Relaxed structures: Fm-3m NaBr(100) on P63/mmc BN(0001)

5 cells of NaBr(100) on 16 of BN(0001), with [011] along [1-100]; the film is strained by +4.1% and −3.9% in the plane and +0.1% along its normal. The learned potential PET-MAD placed the film on the substrate, for up to three pairs of terminations. DFT then relaxed up to 6 Å on each side of the interface, with the rest of the substrate held and the rest of the film rigid, and the same atoms of each slab alone.

The interface (96 B, 35 Br, 96 N and 35 Na atoms), relaxed in r2SCAN+rVV10:
262
Lattice="0 4.3341 0 -20.0183 0 0 0 0 51.2" pbc="T T F"
N -18.751 0.723 6.659
N -16.248 0.723 6.659
N -13.746 0.723 6.659
N -11.244 0.723 6.659
N -8.742 0.723 6.659
N -6.239 0.723 6.659
N -3.737 0.723 6.659
N -1.235 0.723 6.659
B -20.002 1.445 6.659
B -17.499 1.445 6.659
B -14.997 1.445 6.659
B -12.495 1.445 6.659
B -9.992 1.445 6.659
B -7.49 1.445 6.659
B -4.988 1.445 6.659
B -2.486 1.445 6.659
N -20.002 2.89 6.659
N -17.5 2.89 6.659
N -14.997 2.89 6.659
N -12.495 2.89 6.659
N -9.993 2.89 6.659
N -7.49 2.89 6.659
N -4.988 2.89 6.659
N -2.486 2.89 6.659
B -18.75 3.612 6.659
B -16.248 3.612 6.659
B -13.746 3.612 6.659
B -11.244 3.612 6.659
B -8.741 3.612 6.659
B -6.239 3.612 6.659
B -3.737 3.612 6.659
B -1.234 3.612 6.659
B -18.777 0.713 9.982
B -16.274 0.713 9.982
B -13.772 0.713 9.982
B -11.27 0.713 9.982
B -8.768 0.713 9.982
B -6.265 0.713 9.982
B -3.763 0.713 9.982
B -1.261 0.713 9.982
N -17.526 1.436 9.982
N -15.023 1.436 9.982
N -12.521 1.436 9.982
N -10.019 1.436 9.982
N -7.517 1.436 9.982
N -5.014 1.436 9.982
N -2.512 1.436 9.982
N -0.01 1.436 9.982
B -17.526 2.88 9.982
B -15.023 2.88 9.982
B -12.521 2.88 9.982
B -10.019 2.88 9.982
B -7.516 2.88 9.982
B -5.014 2.88 9.982
B -2.512 2.88 9.982
B -0.01 2.88 9.982
N -18.777 3.603 9.982
N -16.275 3.603 9.982
N -13.772 3.603 9.982
N -11.27 3.603 9.982
N -8.768 3.603 9.982
N -6.265 3.603 9.982
N -3.763 3.603 9.982
N -1.261 3.603 9.982
N -18.767 0.722 13.351
N -16.265 0.722 13.351
N -13.763 0.722 13.351
N -11.26 0.722 13.351
N -8.758 0.722 13.351
N -6.256 0.722 13.351
N -3.753 0.722 13.351
N -1.251 0.722 13.351
B -17.516 1.445 13.351
B -15.014 1.445 13.351
B -12.511 1.445 13.351
B -10.009 1.445 13.351
B -7.507 1.445 13.351
B -5.005 1.445 13.351
B -2.502 1.445 13.351
B 0 1.445 13.351
N -17.516 2.889 13.351
N -15.014 2.889 13.351
N -12.511 2.889 13.351
N -10.009 2.889 13.351
N -7.507 2.889 13.351
N -5.005 2.889 13.351
N -2.502 2.889 13.351
N 0 2.889 13.351
B -18.767 3.612 13.351
B -16.265 3.612 13.351
B -13.763 3.612 13.351
B -11.26 3.612 13.351
B -8.758 3.612 13.351
B -6.256 3.612 13.351
B -3.753 3.612 13.351
B -1.251 3.612 13.351
B -18.767 0.722 16.586
B -16.265 0.722 16.586
B -13.763 0.722 16.586
B -11.26 0.722 16.586
B -8.758 0.722 16.586
B -6.256 0.722 16.586
B -3.753 0.722 16.586
B -1.251 0.722 16.586
N -17.516 1.445 16.586
N -15.014 1.445 16.586
N -12.511 1.445 16.586
N -10.009 1.445 16.586
N -7.507 1.445 16.586
N -5.005 1.445 16.586
N -2.502 1.445 16.586
N 0 1.445 16.586
B -17.516 2.889 16.586
B -15.014 2.889 16.586
B -12.511 2.889 16.586
B -10.009 2.889 16.586
B -7.507 2.889 16.586
B -5.005 2.889 16.586
B -2.502 2.889 16.586
B 0 2.889 16.586
N -18.767 3.612 16.586
N -16.265 3.612 16.586
N -13.763 3.612 16.586
N -11.26 3.612 16.586
N -8.758 3.612 16.586
N -6.256 3.612 16.586
N -3.753 3.612 16.586
N -1.251 3.612 16.586
N -18.764 0.728 19.913
N -16.261 0.728 19.912
N -13.759 0.728 19.912
N -11.256 0.728 19.911
N -8.754 0.728 19.91
N -6.252 0.729 19.911
N -3.75 0.728 19.91
N -1.247 0.728 19.911
B -12.507 1.45 19.912
B -20.015 1.451 19.912
B -17.512 1.45 19.913
B -15.01 1.45 19.91
B -10.005 1.45 19.91
B -7.503 1.451 19.91
B -5.001 1.451 19.91
B -2.498 1.451 19.91
N -20.015 2.895 19.912
N -17.513 2.895 19.913
N -15.01 2.895 19.912
N -12.508 2.895 19.912
N -10.006 2.895 19.912
N -7.503 2.896 19.911
N -5.002 2.895 19.911
N -2.499 2.896 19.912
B -18.764 3.618 19.911
B -16.261 3.618 19.913
B -13.759 3.617 19.912
B -11.257 3.617 19.911
B -8.755 3.618 19.911
B -6.252 3.618 19.91
B -3.75 3.618 19.911
B -1.248 3.618 19.912
B -18.778 0.744 23.238
B -16.275 0.742 23.246
B -13.771 0.743 23.241
B -11.273 0.743 23.235
B -8.768 0.742 23.236
B -6.266 0.744 23.233
B -3.765 0.743 23.236
B -1.26 0.743 23.236
N -17.526 1.467 23.244
N -12.522 1.466 23.222
N -10.021 1.466 23.248
N -7.517 1.466 23.231
N -5.016 1.467 23.226
N -0.009 1.467 23.224
B -17.524 2.911 23.225
B -15.024 2.911 23.228
B -12.521 2.91 23.229
B -10.018 2.911 23.218
B -7.519 2.911 23.222
B -5.014 2.911 23.224
B -2.512 2.912 23.219
B -0.01 2.911 23.227
N -18.776 3.633 23.241
N -16.274 3.632 23.209
N -13.773 3.632 23.238
N -11.27 3.632 23.226
N -8.769 3.632 23.205
N -6.267 3.632 23.24
N -3.763 3.633 23.211
N -1.261 3.632 23.219
N -15.022 1.466 23.258
N -2.513 1.467 23.252
Br -16.402 0.268 26.707
Br -12.406 0.275 26.694
Br -8.394 0.27 26.705
Br -4.39 0.269 26.706
Br -0.385 0.269 26.707
Na -18.403 2.437 26.795
Na -14.402 2.437 26.794
Na -10.398 2.436 26.792
Na -6.391 2.439 26.794
Na -2.387 2.432 26.795
Na -16.401 0.273 29.671
Na -12.398 0.273 29.667
Na -8.393 0.273 29.67
Na -4.389 0.273 29.671
Na -0.386 0.272 29.671
Br -18.402 2.44 29.7
Br -14.399 2.44 29.7
Br -10.396 2.44 29.698
Br -6.392 2.44 29.699
Br -2.388 2.439 29.7
Br -16.401 0.272 32.635
Br -12.397 0.272 32.635
Br -8.393 0.272 32.635
Br -4.389 0.272 32.635
Br -0.386 0.272 32.635
Na -18.402 2.439 32.635
Na -14.399 2.439 32.635
Na -10.395 2.439 32.635
Na -6.391 2.439 32.635
Na -2.388 2.439 32.635
Na -16.401 0.272 35.583
Na -12.397 0.272 35.583
Na -8.393 0.272 35.583
Na -4.389 0.272 35.583
Na -0.386 0.272 35.583
Br -18.402 2.439 35.583
Br -14.399 2.439 35.583
Br -10.395 2.439 35.583
Br -6.391 2.439 35.583
Br -2.388 2.439 35.583
Br -16.401 0.272 38.532
Br -12.397 0.272 38.532
Br -8.393 0.272 38.532
Br -4.389 0.272 38.532
Br -0.386 0.272 38.532
Na -18.402 2.439 38.532
Na -14.399 2.439 38.532
Na -10.395 2.439 38.532
Na -6.391 2.439 38.532
Na -2.388 2.439 38.532
Na -16.39 0.276 41.501
Na -12.386 0.276 41.501
Na -8.383 0.276 41.501
Na -4.379 0.276 41.501
Na -0.375 0.276 41.501
Br -18.401 2.437 41.461
Br -14.397 2.437 41.461
Br -10.393 2.437 41.461
Br -6.39 2.437 41.461
Br -2.386 2.437 41.461
Na -18.396 2.437 44.357
Na -14.393 2.437 44.357
Na -10.389 2.437 44.357
Na -6.385 2.437 44.357
Na -2.382 2.437 44.357
Br -16.396 0.268 44.488
Br -12.393 0.268 44.488
Br -8.389 0.268 44.488
Br -4.385 0.268 44.488
Br -0.382 0.268 44.488

The strained slab of Fm-3m NaBr(100) alone (35 Br and 35 Na atoms), relaxed in r2SCAN+rVV10:
70
Lattice="0 4.3341 0 -20.0183 0 0 0 0 32" pbc="T T F"
Br -16.399 0.277 7.105
Br -12.395 0.276 7.1
Br -8.391 0.276 7.103
Br -4.388 0.277 7.102
Br -0.385 0.274 7.1
Na -18.4 2.446 7.238
Na -14.401 2.438 7.234
Na -10.397 2.44 7.231
Na -6.393 2.446 7.235
Na -2.385 2.446 7.225
Na -16.399 0.282 10.081
Na -12.395 0.278 10.073
Na -8.391 0.278 10.075
Na -4.387 0.271 10.073
Na -0.391 0.276 10.076
Br -18.403 2.445 10.121
Br -14.399 2.445 10.122
Br -10.394 2.446 10.12
Br -6.391 2.444 10.122
Br -2.388 2.446 10.119
Br -16.403 0.282 13.046
Br -12.399 0.282 13.046
Br -8.396 0.282 13.046
Br -4.392 0.282 13.046
Br -0.388 0.282 13.046
Na -18.405 2.449 13.046
Na -14.401 2.449 13.046
Na -10.398 2.449 13.046
Na -6.394 2.449 13.046
Na -2.39 2.449 13.046
Na -16.403 0.282 15.995
Na -12.399 0.282 15.995
Na -8.396 0.282 15.995
Na -4.392 0.282 15.995
Na -0.388 0.282 15.995
Br -18.405 2.449 15.995
Br -14.401 2.449 15.995
Br -10.398 2.449 15.995
Br -6.394 2.449 15.995
Br -2.39 2.449 15.995
Br -16.403 0.282 18.943
Br -12.399 0.282 18.943
Br -8.396 0.282 18.943
Br -4.392 0.282 18.943
Br -0.388 0.282 18.943
Na -18.405 2.449 18.943
Na -14.401 2.449 18.943
Na -10.398 2.449 18.943
Na -6.394 2.449 18.943
Na -2.39 2.449 18.943
Na -16.392 0.285 21.912
Na -12.389 0.285 21.912
Na -8.385 0.285 21.912
Na -4.381 0.285 21.912
Na -0.378 0.285 21.912
Br -18.403 2.447 21.873
Br -14.4 2.447 21.873
Br -10.396 2.447 21.873
Br -6.392 2.447 21.873
Br -2.389 2.447 21.873
Na -18.399 2.447 24.768
Na -14.395 2.447 24.768
Na -10.391 2.447 24.768
Na -6.388 2.447 24.768
Na -2.384 2.447 24.768
Br -16.399 0.278 24.9
Br -12.395 0.278 24.9
Br -8.392 0.278 24.9
Br -4.388 0.278 24.9
Br -0.384 0.278 24.9
